Relaxed structures: P-3m1 MgI2(0001) on P3221 SiO2(10-10)

7 cells of MgI2(0001) on 4 of SiO2(10-10), with [1-540] along [0001]; the film is strained by +2.4% and −2.1% in the plane and +0.1% along its normal. The learned potential PET-MAD placed the film on the substrate, for up to three pairs of terminations. DFT then relaxed up to 6 Å on each side of the interface, with the rest of the substrate held and the rest of the film rigid, and the same atoms of each slab alone.

The interface (42 I, 21 Mg, 120 O and 60 Si atoms), relaxed in r2SCAN+rVV10:
243
Lattice="0 10.7655 0 -9.748 -5.3827 0 0 0 53.76" pbc="T T F"
O -8.764 -1.437 7.053
O -3.89 -1.437 7.053
O -8.764 3.945 7.053
O -3.89 3.945 7.053
O -6.995 0.761 7.291
O -2.122 0.761 7.291
O -6.995 6.143 7.291
O -2.122 6.143 7.291
Si -8.28 -0.218 7.842
Si -3.406 -0.218 7.842
Si -8.28 5.165 7.842
Si -3.406 5.165 7.842
O -9.342 -4.351 8.148
O -9.342 1.032 8.148
O -4.468 1.032 8.148
Si -5.91 1.584 8.06
Si -1.036 1.584 8.06
O -4.468 6.415 8.148
Si -5.91 6.967 8.06
Si -1.036 6.967 8.06
O -6.19 -2.581 9.004
O -6.19 2.802 9.004
O -1.316 2.802 9.004
O -1.316 8.185 9.004
O -7.778 -0.52 9.406
O -2.904 -0.52 9.406
O -7.778 4.863 9.406
O -2.904 4.863 9.406
Si -7.112 -1.796 10.101
Si -7.112 3.586 10.101
Si -2.238 3.586 10.101
Si -2.238 8.969 10.101
O -8.122 -2.913 10.676
O -8.122 2.47 10.676
O -3.248 2.47 10.676
O -3.248 7.852 10.676
O -6.176 -1.223 11.288
O -6.176 4.16 11.288
O -1.302 4.16 11.288
O -1.302 9.543 11.288
O -5.216 1.18 11.811
O -0.342 1.18 11.811
O -5.216 6.563 11.811
O -0.342 6.563 11.811
Si -8.619 -3.581 12.056
Si -8.619 1.802 12.056
Si -3.745 1.802 12.056
Si -3.745 7.185 12.056
Si -6.179 0 12.357
Si -1.305 0 12.357
Si -6.179 5.383 12.357
Si -1.305 5.383 12.357
O -7.656 0.604 12.582
O -2.782 0.604 12.582
O -7.656 5.987 12.582
O -2.782 5.987 12.582
O -8.641 -2.398 13.151
O -8.641 2.984 13.151
O -3.767 2.984 13.151
O -3.767 8.367 13.151
O -5.636 -0.604 13.749
O -5.636 4.779 13.749
O -0.762 4.779 13.749
O -0.762 10.161 13.749
Si -9.575 -1.794 14.317
Si -4.701 -1.794 14.317
Si -9.575 3.589 14.317
Si -4.701 3.589 14.317
O -5.636 -2.984 14.885
O -5.636 2.398 14.885
O -0.762 2.398 14.885
O -0.762 7.781 14.885
O -8.641 -1.19 15.483
O -3.767 -1.19 15.483
O -8.641 4.193 15.483
O -3.767 4.193 15.483
O -7.656 -4.193 16.052
O -7.656 1.19 16.052
O -2.782 1.19 16.052
O -2.782 6.573 16.052
Si -6.179 1.794 16.278
Si -1.305 1.794 16.278
Si -6.179 7.177 16.278
Si -1.305 7.177 16.278
Si -8.616 0 16.578
Si -3.742 0 16.578
Si -8.616 5.383 16.578
Si -3.742 5.383 16.578
O -5.219 0.604 16.804
O -0.345 0.604 16.804
O -5.219 5.987 16.804
O -0.345 5.987 16.804
O -6.204 -2.398 17.372
O -6.204 2.984 17.372
O -1.33 2.984 17.372
O -1.33 8.367 17.372
O -8.073 -0.604 17.97
O -3.199 -0.604 17.97
O -8.073 4.779 17.97
O -3.199 4.779 17.97
Si -7.138 -1.794 18.538
Si -7.138 3.588 18.538
Si -2.264 3.588 18.538
Si -2.264 8.971 18.538
O -8.073 -2.984 19.106
O -8.073 2.398 19.106
O -3.199 2.398 19.106
O -3.199 7.781 19.106
O -6.204 -1.19 19.704
O -6.204 4.193 19.704
O -1.33 4.193 19.704
O -1.33 9.575 19.704
O -5.219 1.19 20.273
O -0.345 1.19 20.273
O -5.219 6.573 20.273
O -0.345 6.573 20.273
Si -8.616 -3.588 20.499
Si -8.616 1.794 20.499
Si -3.742 1.794 20.499
Si -3.742 7.177 20.499
Si -6.179 0 20.799
Si -1.305 0 20.799
Si -6.179 5.383 20.799
Si -1.305 5.383 20.799
O -7.656 0.604 21.025
O -2.782 0.604 21.025
O -7.656 5.987 21.025
O -2.782 5.987 21.025
O -8.641 -2.398 21.593
O -8.641 2.984 21.593
O -3.767 2.984 21.593
O -3.767 8.367 21.593
O -5.626 -0.594 22.191
O -5.632 4.773 22.188
O -0.757 4.78 22.19
O -0.751 10.171 22.19
Si -9.597 -1.815 22.754
Si -4.708 -1.8 22.758
Si -9.575 3.588 22.76
Si -4.703 3.581 22.769
O -0.802 2.351 23.242
O -5.661 -3.006 23.261
O -0.783 7.808 23.334
O -5.647 2.42 23.382
O -8.633 4.155 23.937
O -3.757 4.163 23.937
O -8.699 -1.252 23.974
O -3.813 -1.232 23.974
O -7.699 -4.218 24.399
O -7.67 1.135 24.399
O -2.821 6.563 24.352
O -2.821 1.142 24.48
Si -1.329 1.735 24.634
Si -6.209 7.123 24.632
Si -6.218 1.761 24.741
Si -1.358 7.16 24.692
Si -8.665 0.021 25.007
Si -8.638 5.381 25.003
Si -3.765 5.422 24.977
Si -3.778 -0.027 25.07
O -5.284 5.913 25.131
O -0.385 0.557 25.168
O -0.416 5.944 25.164
O -5.25 0.586 25.261
O -6.329 -2.43 25.718
O -1.389 2.986 25.685
O -1.507 8.295 25.843
O -6.366 2.892 25.909
O -3.175 4.781 26.347
O -8.088 -0.622 26.387
O -8.102 4.764 26.395
O -3.247 -0.663 26.462
Si -7.669 -2.156 26.557
Si -2.679 3.287 26.592
Si -7.729 3.233 26.728
Si -2.827 8.564 26.75
O -8.707 2.123 27.09
O -3.819 7.445 27.055
O -8.491 -3.233 27.236
O -3.357 2.234 27.443
I -1.819 8.726 29.414
I -7.3 4.017 29.51
I -6.04 -2.847 29.604
I -8.847 0.143 29.668
I -4.748 0.907 29.713
I -0.56 1.759 29.662
I -3.233 4.835 29.704
Mg -7.95 -4.305 31.195
Mg -9.19 2.44 31.233
Mg -3.748 7.143 31.241
Mg -2.386 0.279 31.259
Mg -5.026 3.234 31.337
Mg -6.532 -0.578 31.356
Mg -0.932 4.047 31.357
I -9.734 4.78 32.801
I -5.64 5.599 32.884
I -1.405 6.44 32.913
I -8.365 -2.111 33.026
I -4.129 -1.357 32.95
I -6.977 1.777 32.995
I -2.791 2.52 33.054
I -6.066 -2.81 36.499
I -8.851 0.266 36.499
I -4.673 1.035 36.499
I -0.495 1.804 36.499
I -7.458 4.111 36.499
I -3.28 4.88 36.499
I -1.888 8.725 36.499
Mg -7.921 -4.347 38.165
Mg -6.528 -0.502 38.165
Mg -2.351 0.267 38.165
Mg -9.314 2.574 38.165
Mg -5.136 3.343 38.165
Mg -0.958 4.112 38.165
Mg -3.743 7.188 38.165
I -8.384 -2.038 39.83
I -4.206 -1.269 39.83
I -6.992 1.807 39.83
I -2.814 2.576 39.83
I -5.599 5.652 39.83
I -1.421 6.42 39.83
I -0.029 10.265 39.83
I -6.086 -2.772 43.348
I -8.871 0.304 43.348
I -4.694 1.073 43.348
I -0.516 1.842 43.348
I -7.479 4.149 43.348
I -3.301 4.918 43.348
I -1.908 8.763 43.348
Mg -7.943 -4.307 45.006
Mg -6.551 -0.462 45.006
Mg -2.373 0.307 45.006
Mg -9.336 2.614 45.006
Mg -5.158 3.383 45.006
Mg -0.98 4.152 45.006
Mg -3.765 7.228 45.006
I -8.405 -1.997 46.658
I -4.227 -1.228 46.658
I -7.012 1.848 46.658
I -2.834 2.617 46.658
I -5.619 5.693 46.658
I -1.442 6.462 46.658
I -0.049 10.306 46.658

The strained slab of P-3m1 MgI2(0001) alone (42 I and 21 Mg atoms), relaxed in r2SCAN+rVV10:
63
Lattice="0 10.7655 0 -9.748 -5.3827 0 0 0 30.24" pbc="T T F"
I -6.029 -2.879 6.624
I -8.813 0.197 6.625
I -4.635 0.966 6.623
I -0.458 1.737 6.624
I -7.42 4.042 6.625
I -3.243 4.811 6.624
I -1.851 8.655 6.623
Mg -6.489 -0.569 8.282
Mg -2.312 0.199 8.281
Mg -9.275 2.508 8.282
Mg -5.097 3.275 8.282
Mg -0.92 4.046 8.282
Mg -7.883 6.352 8.282
Mg -3.705 7.121 8.281
I -8.348 -2.103 9.94
I -4.169 -1.336 9.941
I -6.956 1.741 9.941
I -2.777 2.509 9.941
I -9.741 4.817 9.942
I -5.562 5.586 9.94
I -1.386 6.356 9.941
I -6.049 -2.838 13.458
I -8.834 0.238 13.458
I -4.656 1.007 13.458
I -0.478 1.776 13.458
I -7.441 4.083 13.458
I -3.264 4.852 13.458
I -1.871 8.697 13.458
Mg -6.512 -0.53 15.124
Mg -2.334 0.239 15.124
Mg -9.297 2.546 15.124
Mg -5.119 3.315 15.124
Mg -0.941 4.084 15.124
Mg -7.904 6.391 15.124
Mg -3.727 7.16 15.124
I -8.367 -2.066 16.788
I -4.189 -1.297 16.788
I -6.975 1.779 16.788
I -2.797 2.548 16.788
I -5.582 5.623 16.788
I -1.404 6.392 16.788
I -0.012 10.237 16.788
I -6.069 -2.8 20.306
I -8.854 0.276 20.306
I -4.677 1.045 20.306
I -0.499 1.814 20.306
I -7.462 4.121 20.306
I -3.284 4.89 20.306
I -1.891 8.735 20.306
Mg -7.926 -4.335 21.965
Mg -6.534 -0.49 21.965
Mg -2.356 0.279 21.965
Mg -9.319 2.586 21.965
Mg -5.141 3.355 21.965
Mg -0.963 4.124 21.965
Mg -3.749 7.2 21.965
I -8.388 -2.025 23.617
I -4.21 -1.256 23.617
I -6.995 1.82 23.617
I -2.817 2.589 23.617
I -5.602 5.665 23.617
I -1.425 6.434 23.617
I -0.032 10.278 23.617
